Relaxed point defects in CoIrP4 (P21)

Each is one defect in a periodic cell, named by the atoms that it adds and removes. Nearby atoms may have rearranged, and its site needn't be the most stable one. Unless it was free, the lattice is the bulk crystal's, which may come from another functional.

One interstitial Co atom (Co13Ir12P48, charge +2, atomic moments summing to 1 μB), loosely relaxed in r2SCAN:
73
Lattice="1.1752 0 10.5936 7.9055 -5.6841 -5.2667 7.9055 5.6841 -5.2667" pbc="T T T"
Ir 13.262 -0.009 -8.112
P 12.654 -2.157 -7.528
P 13.033 0.769 -5.852
P 10.096 -3.756 -5.623
P 9.955 2.113 -5.584
P 11.558 -0.655 -4.976
Co 9.335 0.034 -5.048
Co 15.045 0.021 -5.032
P 8.189 -1.96 -4.671
P 8.501 3.554 -4.699
Co 10.189 -2.181 -4.179
P 6.123 -3.511 -3.343
P 6.117 2.183 -3.332
P 11.787 2.175 -3.301
P 8.83 -5.016 -3.002
P 8.825 0.694 -2.975
P 14.499 0.684 -2.985
Ir 5.345 -0.005 -2.833
Ir 11.018 -0.024 -2.819
Ir 8.218 -2.839 -2.432
Ir 8.219 2.827 -2.411
P 4.751 -2.156 -2.26
P 10.403 3.504 -2.227
P 10.486 -2.175 -2.066
P 13.129 -0.66 -1.902
P 7.445 -0.649 -1.909
P 7.449 5.016 -1.929
P 5.091 0.714 -0.55
P 10.738 0.729 -0.524
P 7.73 -3.567 -0.292
P 7.714 2.107 -0.282
P 13.355 2.103 -0.28
Co 4.218 -2.838 -0.217
Co 4.254 2.84 -0.232
Co 9.862 2.848 -0.185
Co 9.869 -2.84 -0.15
Co 1.487 -0.031 0.214
Co 7.135 0.013 0.249
P 3.634 -0.761 0.335
Co 12.794 0.011 0.259
P 9.273 4.935 0.349
P 9.279 -0.736 0.356
P 14.947 -0.734 0.361
P 6.269 -2.112 0.581
P 11.946 -2.112 0.625
P 6.279 3.577 0.598
P 9.544 -3.514 1.994
P 3.911 2.121 1.996
P 9.544 2.178 1.977
P 6.587 0.68 2.295
P 12.25 0.678 2.303
Ir 3.104 -0.038 2.459
Ir 8.768 -0.006 2.47
Ir 8.77 5.672 2.472
Ir 5.979 -2.858 2.863
Ir 11.634 -2.869 2.896
Ir 5.99 2.835 2.876
Ir 11.649 2.822 2.883
P 8.155 -2.157 3.032
P 8.17 3.522 3.051
P 5.204 -0.676 3.36
P 10.862 -0.665 3.362
P 2.823 0.705 4.749
P 8.467 0.753 4.735
P 8.501 -4.961 4.75
P 5.482 2.104 5.011
Co 7.586 -2.818 5.08
Co 7.622 2.859 5.094
Co 4.872 0.012 5.529
P 6.986 -0.691 5.612
P 4.008 -2.121 5.871
P 4.333 0.668 7.566
P 2.957 -0.689 8.633

One interstitial Co atom (Co13Ir12P48, charge -2, atomic moments summing to 0.9 μB), loosely relaxed in r2SCAN:
73
Lattice="1.1752 0 10.5936 7.9055 -5.6841 -5.2667 7.9055 5.6841 -5.2667" pbc="T T T"
Ir 13.262 0 -8.1
P 12.664 -2.159 -7.52
P 13.012 0.762 -5.833
P 9.932 -3.614 -5.625
P 9.96 2.092 -5.585
Co 9.308 0.027 -5.122
Co 15.045 0.018 -5.039
P 11.538 -0.678 -4.949
P 8.32 -2.069 -4.789
P 8.51 3.553 -4.71
Co 10.294 -2.161 -4.106
P 6.112 -3.496 -3.326
P 6.131 2.185 -3.329
P 11.773 2.169 -3.295
P 8.829 -4.996 -3.015
P 8.862 0.682 -3.029
P 14.502 0.677 -2.988
Ir 5.353 -0.009 -2.828
Ir 11.059 0.005 -2.713
Ir 8.207 -2.84 -2.45
Ir 8.231 2.828 -2.425
P 4.744 -2.156 -2.248
P 10.406 3.513 -2.224
P 10.494 -2.174 -2.011
P 7.469 -0.648 -1.952
P 13.163 -0.674 -1.906
P 7.456 5.021 -1.942
P 5.072 0.743 -0.541
P 10.738 0.719 -0.487
P 7.725 -3.565 -0.309
P 7.721 2.103 -0.297
P 13.36 2.1 -0.281
Co 4.318 2.882 -0.258
Co 4.211 -2.823 -0.21
Co 9.863 2.843 -0.172
Co 9.827 -2.855 -0.094
Co 1.461 -0.008 0.204
Co 7.13 0.005 0.226
P 3.616 -0.727 0.332
Co 12.807 0.007 0.259
P 9.262 -0.751 0.365
P 14.935 -0.749 0.365
P 9.267 4.934 0.354
P 6.259 -2.119 0.563
P 11.956 -2.119 0.606
P 6.28 3.564 0.582
P 9.532 -3.515 2.019
P 9.539 2.17 1.986
P 3.871 2.174 2.064
P 6.575 0.673 2.274
P 12.25 0.676 2.29
Ir 3.103 -0.021 2.475
Ir 8.752 -0.015 2.474
Ir 8.775 5.667 2.484
Ir 11.644 -2.865 2.849
Ir 5.968 -2.859 2.851
Ir 6.001 2.823 2.865
Ir 11.642 2.825 2.873
P 8.141 -2.167 3.04
P 8.175 3.51 3.058
P 10.868 -0.672 3.329
P 5.201 -0.67 3.353
P 8.46 0.727 4.744
P 8.472 -4.971 4.761
P 2.81 0.708 4.767
P 5.482 2.103 4.999
Co 7.556 -2.832 5.084
Co 7.63 2.847 5.108
Co 4.871 0.004 5.519
P 7.002 -0.725 5.625
P 4.013 -2.126 5.863
P 4.344 0.675 7.566
P 2.967 -0.675 8.638

One interstitial Ir atom (Co12Ir13P48, charge +1), loosely relaxed in r2SCAN:
73
Lattice="1.1752 0 10.5936 7.9055 -5.6841 -5.2667 7.9055 5.6841 -5.2667" pbc="T T T"
Ir 13.251 -0.002 -8.077
P 12.655 -2.146 -7.502
P 13.01 0.735 -5.789
P 10.089 -3.684 -5.617
P 9.984 2.128 -5.581
Co 9.605 0.057 -5.144
Co 15.05 0.034 -5.013
P 11.591 -0.729 -4.91
P 8.662 -2.313 -4.759
P 8.525 3.585 -4.679
Ir 7.359 -0.629 -4.308
P 6.112 -3.531 -3.285
P 6.115 2.212 -3.307
P 11.78 2.187 -3.301
P 8.827 -5.002 -2.991
P 14.493 0.683 -2.972
P 8.823 0.698 -2.947
Ir 5.32 0.029 -2.76
Ir 11.038 0.006 -2.773
Ir 8.215 -2.839 -2.428
Ir 8.213 2.851 -2.399
P 4.747 -2.161 -2.21
P 10.419 -2.137 -2.224
P 10.396 3.535 -2.228
P 13.12 -0.66 -1.896
P 7.441 5.033 -1.906
P 7.461 -0.621 -1.807
P 5.086 0.732 -0.505
P 10.716 0.734 -0.513
P 7.719 -3.564 -0.285
P 7.709 2.126 -0.262
P 13.316 2.062 -0.293
Co 4.226 -2.815 -0.191
Co 9.852 -2.817 -0.191
Co 4.246 2.849 -0.197
Co 9.844 2.864 -0.185
Co 1.493 -0.003 0.229
P 3.63 -0.744 0.344
Co 7.113 0.019 0.299
Co 12.784 0.003 0.269
P 9.263 4.965 0.345
P 9.277 -0.731 0.375
P 14.931 -0.733 0.387
P 6.265 -2.108 0.605
P 11.926 -2.115 0.609
P 6.278 3.584 0.612
P 9.543 -3.492 1.985
P 3.895 2.198 1.978
P 9.542 2.194 1.971
P 6.6 0.698 2.334
P 12.247 0.689 2.302
Ir 3.102 0.004 2.461
Ir 8.774 0 2.494
Ir 5.972 -2.858 2.871
Ir 11.651 -2.85 2.881
Ir 5.989 2.838 2.897
Ir 11.646 2.847 2.886
P 8.156 -2.159 3.053
P 8.169 3.543 3.051
P 5.199 -0.664 3.327
P 10.894 -0.66 3.358
P 2.773 0.757 4.725
P 8.745 0.929 4.683
P 8.493 -4.981 4.777
P 5.476 2.102 5.013
Co 7.536 -2.921 5.103
Co 7.653 2.891 5.107
Co 4.771 0.023 5.53
P 6.5 -1.086 5.66
P 3.94 -2.156 5.876
P 4.316 0.689 7.588
Ir 0.866 0.004 7.746
P 2.951 -0.668 8.646

One interstitial Ir atom (Co12Ir13P48, charge +3), loosely relaxed in r2SCAN:
73
Lattice="1.1752 0 10.5936 7.9055 -5.6841 -5.2667 7.9055 5.6841 -5.2667" pbc="T T T"
Ir 13.238 -0.007 -8.089
P 12.642 -2.144 -7.508
P 13.021 0.743 -5.807
P 10.118 -3.73 -5.619
P 10.015 2.141 -5.602
Co 12.134 -2.827 -5.463
Co 9.612 0.094 -5.144
Co 15.045 0.015 -5.005
P 11.616 -0.708 -4.934
P 8.57 -2.495 -4.783
P 8.493 3.554 -4.715
Ir 7.599 -0.74 -3.949
P 6.071 -3.53 -3.315
P 6.099 2.21 -3.297
P 11.822 2.208 -3.289
P 8.992 0.856 -3.157
P 8.821 -5.036 -2.982
P 14.496 0.686 -2.955
Ir 5.307 0.012 -2.753
Ir 11.053 0.01 -2.796
Ir 8.17 -2.881 -2.392
Ir 8.227 2.847 -2.42
P 4.715 -2.167 -2.248
P 10.407 -2.136 -2.208
P 10.416 3.542 -2.217
P 13.132 -0.662 -1.877
P 7.426 5.022 -1.906
P 7.197 -0.828 -1.673
P 5.08 0.753 -0.508
P 10.737 0.754 -0.529
P 7.732 2.124 -0.277
P 13.354 2.114 -0.256
P 7.736 -3.598 -0.245
Co 4.227 -2.819 -0.194
Co 9.85 -2.814 -0.188
Co 9.854 2.866 -0.191
Co 1.497 -0.034 0.219
Co 7.139 0.038 0.276
Co 12.789 0.026 0.268
P 3.645 -0.747 0.352
P 9.31 -0.713 0.364
P 14.914 -0.731 0.38
P 9.268 4.953 0.354
P 6.261 -2.147 0.625
P 11.903 -2.088 0.619
P 6.277 3.576 0.61
P 9.546 -3.504 1.976
P 3.873 2.199 1.982
P 9.536 2.191 1.979
P 6.583 0.7 2.3
P 12.236 0.689 2.298
Ir 3.098 0.004 2.463
Ir 8.782 -0.003 2.473
Ir 8.77 5.679 2.483
Ir 5.995 -2.841 2.9
Ir 11.637 -2.85 2.888
Ir 5.974 2.837 2.887
Ir 11.637 2.847 2.876
P 8.181 -2.153 3.038
P 8.154 3.532 3.059
P 5.192 -0.66 3.338
P 10.882 -0.658 3.359
P 2.784 0.749 4.732
P 8.345 0.786 4.72
P 8.499 -4.993 4.773
P 5.421 2.133 5.006
Co 7.621 -2.823 5.116
Co 7.589 2.873 5.116
P 6.802 -0.693 5.469
Co 4.786 0.035 5.528
P 3.98 -2.105 5.869
P 4.308 0.679 7.573
P 2.947 -0.674 8.639

One interstitial Ir atom (Co12Ir13P48, charge -1), loosely relaxed in r2SCAN:
73
Lattice="1.1752 0 10.5936 7.9055 -5.6841 -5.2667 7.9055 5.6841 -5.2667" pbc="T T T"
Ir 13.246 -0.028 -8.075
P 12.656 -2.198 -7.472
P 12.622 0.681 -5.885
P 9.874 -3.591 -5.578
P 9.864 2.112 -5.565
Co 11.902 -2.883 -5.496
Co 12.039 2.836 -5.458
P 11.123 -0.783 -5.22
Co 9.172 0.02 -5.051
Co 15.413 -0.061 -5.025
P 8.417 -2.129 -4.692
P 8.464 3.585 -4.68
Ir 13.109 -0.848 -4.208
P 6.114 -3.525 -3.301
P 6.12 2.175 -3.317
P 11.759 2.19 -3.294
P 8.821 -5.01 -2.987
P 8.805 0.663 -2.998
P 14.508 0.651 -2.956
Ir 5.35 -0.018 -2.819
Ir 10.988 0.017 -2.743
Ir 8.219 -2.859 -2.412
Ir 8.221 2.821 -2.408
P 4.74 -2.171 -2.228
P 10.405 -2.155 -2.219
P 10.41 3.527 -2.219
P 7.433 -0.685 -1.921
P 7.452 5.029 -1.893
P 13.132 -0.637 -1.799
P 10.751 0.701 -0.511
P 5.033 0.757 -0.533
P 7.742 -3.635 -0.288
P 7.83 1.965 -0.337
Co 9.869 -2.831 -0.181
P 13.375 2.097 -0.247
Co 9.954 2.81 -0.183
Co 7.123 -0.024 0.237
P 3.589 -0.732 0.332
Co 1.438 0.005 0.251
Co 12.764 -0.002 0.314
P 9.27 -0.766 0.35
P 14.931 -0.745 0.407
P 9.476 4.949 0.418
P 6.243 -2.186 0.574
P 11.913 -2.124 0.624
P 6.938 3.562 0.735
P 3.873 2.195 1.947
P 9.528 -3.507 1.991
P 9.564 2.165 1.985
P 6.548 0.662 2.284
P 12.229 0.668 2.321
Ir 3.103 -0.003 2.468
Ir 8.727 -0.018 2.462
Ir 5.954 -2.871 2.871
Ir 11.607 -2.867 2.871
Ir 5.963 2.817 2.907
Ir 11.641 2.814 2.915
P 8.191 3.529 3.05
P 8.132 -2.176 3.057
P 10.807 -0.68 3.341
P 5.188 -0.682 3.373
P 2.891 0.746 4.745
P 8.398 0.732 4.734
P 8.464 -4.96 4.79
P 5.451 2.101 5.011
Co 7.586 -2.838 5.112
Co 7.588 2.849 5.101
Co 4.9 0.013 5.547
P 7.004 -0.746 5.637
P 4.051 -2.136 5.904
P 4.347 0.678 7.591
Ir 0.946 -0.001 7.827
P 3.004 -0.67 8.685

One interstitial Ir atom (Co12Ir13P48, charge -3), loosely relaxed in r2SCAN:
73
Lattice="1.1752 0 10.5936 7.9055 -5.6841 -5.2667 7.9055 5.6841 -5.2667" pbc="T T T"
Ir 13.244 -0.024 -8.079
P 12.659 -2.175 -7.506
P 12.971 0.709 -5.808
P 10.216 -3.876 -5.686
P 9.999 2.134 -5.582
Co 15.024 -0.004 -5.024
Co 9.421 0.112 -5.029
P 11.507 -0.75 -4.939
Ir 8.24 -3.774 -4.742
P 8.555 3.583 -4.719
P 8.189 -1.546 -4.423
P 6.113 -3.527 -3.333
P 6.12 2.18 -3.319
P 11.74 2.183 -3.314
P 8.883 -4.991 -2.954
P 8.833 0.722 -2.967
P 14.431 0.674 -3.016
Ir 5.363 -0.002 -2.779
Ir 11.007 -0.005 -2.8
Ir 8.208 2.852 -2.421
Ir 8.215 -2.781 -2.269
P 4.749 -2.155 -2.236
P 10.413 -2.157 -2.201
P 10.398 3.528 -2.213
P 13.088 -0.677 -1.91
P 7.453 -0.606 -1.853
P 7.439 5.039 -1.935
P 5.133 0.706 -0.512
P 10.695 0.72 -0.523
P 7.721 2.118 -0.28
P 13.198 2.094 -0.306
P 7.715 -3.591 -0.229
Co 4.253 -2.849 -0.209
Co 9.865 -2.825 -0.152
Co 4.261 2.831 -0.191
Co 9.842 2.859 -0.175
Co 1.761 -0.206 0.145
Co 7.163 0.032 0.279
Co 12.7 -0.015 0.26
P 9.269 4.946 0.335
P 3.74 -0.78 0.382
P 14.849 -0.779 0.375
P 9.272 -0.738 0.381
P 6.278 -2.114 0.606
P 11.901 -2.142 0.606
P 6.274 3.555 0.597
P 9.52 -3.507 2.023
P 3.874 2.168 1.976
P 9.547 2.17 1.985
P 6.591 0.666 2.318
P 12.23 0.657 2.31
Ir 8.727 5.643 2.448
Ir 3.145 -0.02 2.518
Ir 8.783 -0.01 2.506
Ir 5.911 -2.854 2.816
Ir 11.66 -2.869 2.868
Ir 5.973 2.826 2.872
Ir 11.649 2.83 2.866
P 8.118 -2.172 3.086
P 8.161 3.501 3.057
P 5.232 -0.666 3.396
P 10.88 -0.685 3.41
P 8.083 -4.934 4.552
P 2.822 0.729 4.76
P 8.512 0.78 4.757
Co 7.269 -2.9 4.982
P 5.46 2.075 5.001
Co 7.599 2.852 5.107
Co 4.808 0.027 5.52
P 7.288 -0.83 5.767
P 3.966 -2.099 5.859
P 4.343 0.655 7.528
P 2.944 -0.676 8.612

One interstitial Ir atom (Co12Ir13P48, charge +2, atomic moments summing to 0.9 μB), loosely relaxed in r2SCAN:
73
Lattice="1.1752 0 10.5936 7.9055 -5.6841 -5.2667 7.9055 5.6841 -5.2667" pbc="T T T"
Ir 13.249 -0.006 -8.077
P 12.656 -2.148 -7.504
P 13.012 0.745 -5.789
P 10.101 -3.699 -5.619
P 9.996 2.148 -5.58
Co 9.59 0.09 -5.113
Co 15.048 0.034 -5.011
P 11.596 -0.721 -4.923
P 8.631 -2.38 -4.761
P 8.522 3.578 -4.679
Ir 7.372 -0.673 -4.311
P 6.104 -3.538 -3.277
P 6.116 2.21 -3.308
P 11.787 2.188 -3.3
P 8.826 -5.01 -2.989
P 14.493 0.687 -2.968
P 8.839 0.717 -2.943
Ir 5.327 0.023 -2.771
Ir 11.028 0 -2.785
Ir 8.21 -2.842 -2.432
Ir 8.215 2.857 -2.4
P 4.745 -2.161 -2.212
P 10.419 -2.141 -2.221
P 10.4 3.536 -2.229
P 13.117 -0.66 -1.895
P 7.439 5.032 -1.905
P 7.447 -0.632 -1.815
P 5.085 0.736 -0.507
P 10.729 0.73 -0.514
P 7.723 -3.564 -0.281
P 7.711 2.132 -0.262
P 13.315 2.065 -0.291
Co 4.23 -2.812 -0.189
Co 9.851 -2.817 -0.193
Co 4.241 2.854 -0.196
Co 9.843 2.864 -0.19
Co 1.495 -0.009 0.228
P 3.634 -0.743 0.346
Co 7.118 0.03 0.288
Co 12.786 0.004 0.271
P 9.263 4.964 0.35
P 9.283 -0.729 0.37
P 14.928 -0.737 0.389
P 6.268 -2.106 0.604
P 11.925 -2.111 0.613
P 6.276 3.588 0.617
P 9.544 -3.49 1.982
P 3.895 2.196 1.981
P 9.545 2.199 1.971
P 6.602 0.703 2.328
P 12.247 0.691 2.308
Ir 8.773 -5.678 2.482
Ir 3.101 0.004 2.464
Ir 8.779 0.004 2.486
Ir 5.976 -2.853 2.879
Ir 11.649 -2.848 2.888
Ir 5.987 2.839 2.898
Ir 11.648 2.848 2.885
P 8.156 -2.153 3.04
P 8.167 3.545 3.051
P 5.2 -0.659 3.322
P 10.893 -0.655 3.367
P 2.773 0.757 4.727
P 8.722 0.914 4.682
P 8.493 -4.987 4.779
P 5.471 2.106 5.011
Co 7.549 -2.904 5.115
Co 7.652 2.882 5.106
Co 4.77 0.028 5.529
P 6.494 -1.081 5.655
P 3.939 -2.152 5.875
P 4.317 0.692 7.587
P 2.953 -0.667 8.644

One interstitial Ir atom (Co12Ir13P48, charge -2, atomic moments summing to 0.9 μB), loosely relaxed in r2SCAN:
73
Lattice="1.1752 0 10.5936 7.9055 -5.6841 -5.2667 7.9055 5.6841 -5.2667" pbc="T T T"
Ir 13.239 -0.022 -8.093
P 12.661 -2.173 -7.507
P 12.971 0.708 -5.814
P 10.214 -3.886 -5.691
P 9.995 2.129 -5.578
Co 15.023 -0.002 -5.029
Co 9.417 0.102 -5.026
P 11.51 -0.751 -4.935
Ir 8.246 -3.774 -4.742
P 8.552 3.577 -4.714
P 8.171 -1.551 -4.437
P 6.101 -3.52 -3.308
P 6.122 2.181 -3.317
P 11.744 2.182 -3.319
P 8.885 -4.997 -2.95
P 8.837 0.725 -2.958
P 14.432 0.674 -3.017
Ir 5.358 0.003 -2.773
Ir 11.004 -0.004 -2.804
Ir 8.212 2.852 -2.409
Ir 8.219 -2.789 -2.276
P 10.416 -2.158 -2.199
P 4.74 -2.147 -2.233
P 10.402 3.528 -2.218
P 13.089 -0.678 -1.905
P 7.453 -0.608 -1.853
P 7.434 5.037 -1.936
P 5.134 0.707 -0.508
P 10.702 0.72 -0.523
P 7.716 2.116 -0.274
P 13.206 2.101 -0.309
P 7.723 -3.587 -0.225
Co 4.251 -2.851 -0.212
Co 9.866 -2.826 -0.155
Co 4.251 2.834 -0.191
Co 9.836 2.854 -0.183
Co 1.755 -0.209 0.147
Co 7.164 0.031 0.283
Co 12.716 -0.011 0.265
P 9.27 4.944 0.333
P 3.739 -0.783 0.382
P 14.857 -0.778 0.368
P 9.277 -0.74 0.376
P 6.276 -2.114 0.602
P 11.905 -2.138 0.61
P 6.268 3.557 0.602
P 9.529 -3.509 2.017
P 3.877 2.167 1.978
P 9.545 2.172 1.98
P 6.589 0.666 2.321
P 12.225 0.66 2.312
Ir 8.731 5.646 2.441
Ir 3.147 -0.023 2.517
Ir 8.781 -0.009 2.498
Ir 5.915 -2.855 2.819
Ir 11.664 -2.868 2.877
Ir 5.971 2.824 2.88
Ir 11.644 2.827 2.871
P 8.113 -2.167 3.071
P 8.16 3.504 3.052
P 5.232 -0.668 3.398
P 10.874 -0.686 3.415
P 8.095 -4.932 4.539
P 8.509 0.78 4.75
P 2.824 0.727 4.76
Co 7.293 -2.89 4.988
P 5.459 2.076 5.004
Co 7.603 2.85 5.103
Co 4.807 0.028 5.522
P 7.276 -0.816 5.77
P 3.964 -2.096 5.861
P 4.34 0.655 7.529
P 2.94 -0.679 8.613

One interstitial P atom (Co12Ir12P49, charge +1), loosely relaxed in r2SCAN:
73
Lattice="1.1752 0 10.5936 7.9055 -5.6841 -5.2667 7.9055 5.6841 -5.2667" pbc="T T T"
Ir 13.245 -0.031 -8.086
P 12.668 -2.208 -7.527
P 12.556 0.779 -5.99
P 9.927 -3.614 -5.579
P 9.858 2.124 -5.567
Co 12.014 2.862 -5.475
P 11.201 -0.85 -5.193
Co 15.28 -0.074 -5.063
Co 9.24 0.014 -5.023
P 8.462 -2.144 -4.688
P 8.467 3.578 -4.667
P 13.143 -0.211 -4.183
P 6.127 -3.519 -3.301
P 6.141 2.15 -3.32
P 11.78 2.237 -3.3
P 8.822 -5.016 -2.983
P 8.838 0.666 -2.99
Ir 5.363 -0.032 -2.823
Ir 11.092 -0.006 -2.846
P 14.558 0.685 -2.814
Ir 8.242 -2.856 -2.411
Ir 8.231 2.808 -2.394
P 4.731 -2.169 -2.243
P 10.433 -2.174 -2.243
P 10.393 3.526 -2.208
P 7.466 -0.685 -1.908
P 7.438 5.007 -1.905
P 13.162 -0.714 -1.718
P 5.069 0.694 -0.542
P 10.751 0.706 -0.54
P 7.762 -3.632 -0.293
P 7.752 2.039 -0.284
Co 9.882 -2.836 -0.188
P 13.37 2.105 -0.222
Co 4.158 2.782 -0.242
Co 9.894 2.822 -0.183
Co 1.457 0 0.248
Co 7.14 -0.025 0.248
P 9.276 -0.762 0.331
P 3.588 -0.735 0.334
Co 12.773 -0.004 0.326
P 14.956 -0.757 0.405
P 9.365 4.911 0.402
P 6.254 -2.19 0.586
P 11.922 -2.147 0.627
P 6.259 3.531 0.604
P 9.547 -3.522 1.991
P 3.896 2.164 1.952
P 9.531 2.16 1.979
P 6.572 0.655 2.286
P 12.205 0.669 2.305
Ir 3.101 -0.021 2.468
Ir 8.754 -0.032 2.468
Ir 5.972 -2.866 2.906
Ir 11.637 -2.887 2.886
Ir 5.985 2.796 2.899
Ir 11.622 2.818 2.906
P 8.158 -2.182 3.064
P 8.173 3.5 3.072
P 10.834 -0.703 3.347
P 5.197 -0.677 3.373
P 8.431 0.713 4.741
P 8.491 -4.964 4.798
P 2.853 0.709 4.751
P 5.47 2.078 5.021
Co 7.608 -2.847 5.12
Co 7.606 2.832 5.117
Co 4.892 -0.007 5.549
P 7.016 -0.757 5.638
P 4.021 -2.129 5.902
P 4.354 0.655 7.593
Ir 0.914 -0.033 7.804
P 2.987 -0.68 8.677

One interstitial P atom (Co12Ir12P49, charge +3), loosely relaxed in r2SCAN:
73
Lattice="1.1752 0 10.5936 7.9055 -5.6841 -5.2667 7.9055 5.6841 -5.2667" pbc="T T T"
Ir 13.272 0 -8.088
P 12.639 -2.139 -7.52
P 12.966 0.715 -5.819
P 9.855 -3.529 -5.568
P 9.907 2.101 -5.579
Co 12.029 -2.798 -5.477
Co 12.046 2.829 -5.506
Co 9.361 0.028 -5.02
Co 15.036 0.032 -5.01
P 11.488 -0.71 -4.936
P 8.467 -2.075 -4.668
P 8.451 3.577 -4.685
P 6.142 -3.507 -3.327
P 6.128 2.194 -3.313
P 11.781 2.182 -3.314
P 8.852 -4.986 -2.987
P 8.821 0.693 -2.978
P 14.477 0.678 -2.953
Ir 5.344 -0.001 -2.838
Ir 11.005 -0.002 -2.802
Ir 16.66 -0.001 -2.803
Ir 8.229 -2.839 -2.393
Ir 8.24 2.852 -2.414
P 4.753 -2.18 -2.286
P 10.429 3.535 -2.25
P 10.392 -2.133 -2.213
P 13.097 -0.653 -1.881
P 7.428 -0.63 -1.887
P 7.472 5.035 -1.905
P 4.614 0.803 -0.789
P 10.77 0.746 -0.525
P 7.771 -3.589 -0.294
P 7.761 2.1 -0.295
Co 9.885 -2.823 -0.186
P 13.38 2.102 -0.23
Co 9.886 2.875 -0.189
P 3.267 -0.807 0.001
Co 1.33 0.038 0.244
Co 7.367 0.016 0.265
Co 12.798 0.02 0.287
P 9.287 4.957 0.328
P 9.386 -0.728 0.398
P 14.924 -0.731 0.374
P 6.142 -2.227 0.638
P 11.927 -2.101 0.637
P 6.234 3.525 0.587
P 5.262 -0.131 1.028
P 9.533 -3.492 1.981
P 9.554 2.193 1.985
P 3.882 2.265 1.961
P 12.258 0.682 2.328
Ir 3.236 -0.002 2.383
Ir 8.818 -0.007 2.52
P 6.671 0.721 2.468
Ir 5.972 -2.865 2.911
Ir 11.624 -2.838 2.908
Ir 11.639 2.828 2.89
Ir 5.973 2.854 2.895
P 8.17 -2.163 3.078
P 8.162 3.532 3.059
P 10.89 -0.654 3.41
P 5.262 -0.69 3.543
P 8.429 -4.945 4.738
P 2.851 0.735 4.704
P 8.495 0.749 4.791
P 5.465 2.137 5.033
Co 7.61 -2.823 5.111
Co 7.608 2.868 5.112
Co 4.869 0.025 5.572
P 7.064 -0.732 5.665
P 4.014 -2.118 5.893
P 4.297 0.703 7.553
P 2.927 -0.674 8.594

One interstitial P atom (Co12Ir12P49, charge -1), loosely relaxed in r2SCAN:
73
Lattice="1.1752 0 10.5936 7.9055 -5.6841 -5.2667 7.9055 5.6841 -5.2667" pbc="T T T"
Ir 13.271 0.004 -8.105
P 12.637 -2.128 -7.519
P 12.966 0.723 -5.818
P 9.895 -3.594 -5.601
P 9.92 2.094 -5.594
Co 12.071 -2.776 -5.469
Co 12.053 2.796 -5.473
Co 9.37 0.018 -5.044
Co 15.033 0.011 -5.046
P 11.499 -0.707 -4.935
P 8.491 -2.122 -4.712
P 8.472 3.584 -4.735
P 6.139 -3.497 -3.316
P 6.125 2.207 -3.318
P 11.796 2.195 -3.28
P 8.925 -5.029 -3.065
P 8.823 0.705 -3.023
P 14.46 0.69 -3.002
Ir 5.334 -0.002 -2.809
Ir 10.997 0.009 -2.8
Ir 16.624 0 -2.827
Ir 8.247 -2.861 -2.439
Ir 8.239 2.87 -2.446
P 4.743 -2.166 -2.234
P 10.396 -2.136 -2.205
P 10.437 3.542 -2.187
P 7.453 -0.68 -2.008
P 7.496 5.058 -1.967
P 13.095 -0.642 -1.9
P 4.971 0.929 -0.66
P 10.717 0.722 -0.509
P 7.744 -3.608 -0.319
P 7.719 2.099 -0.335
P 13.368 2.111 -0.253
Co 9.866 -2.827 -0.167
Co 9.854 2.857 -0.17
Co 7.246 -0.043 0.038
Co 1.321 0.019 0.068
P 3.304 -0.905 0.343
Co 12.771 0.029 0.266
P 9.259 4.946 0.337
P 9.259 -0.728 0.365
P 14.915 -0.712 0.352
P 6.222 -2.13 0.561
P 11.908 -2.095 0.62
P 6.268 3.555 0.589
P 5.193 -0.125 1.134
P 9.528 -3.496 1.98
P 3.881 2.241 2.011
P 9.532 2.185 1.991
P 12.252 0.686 2.313
Ir 8.801 0.002 2.538
P 6.622 0.705 2.477
Ir 3.26 0.007 2.624
Ir 5.99 -2.856 2.893
Ir 11.633 -2.833 2.893
Ir 11.631 2.83 2.881
Ir 5.971 2.854 2.91
P 8.174 -2.154 3.064
P 8.152 3.535 3.055
P 10.887 -0.651 3.386
P 5.309 -0.69 3.592
P 8.411 -4.938 4.715
P 2.837 0.748 4.807
P 8.479 0.751 4.801
P 5.456 2.139 5.049
Co 7.599 -2.817 5.114
Co 7.6 2.871 5.112
Co 4.88 0.026 5.625
P 7.023 -0.727 5.665
P 4.01 -2.115 5.896
P 4.299 0.696 7.589
P 2.901 -0.66 8.579
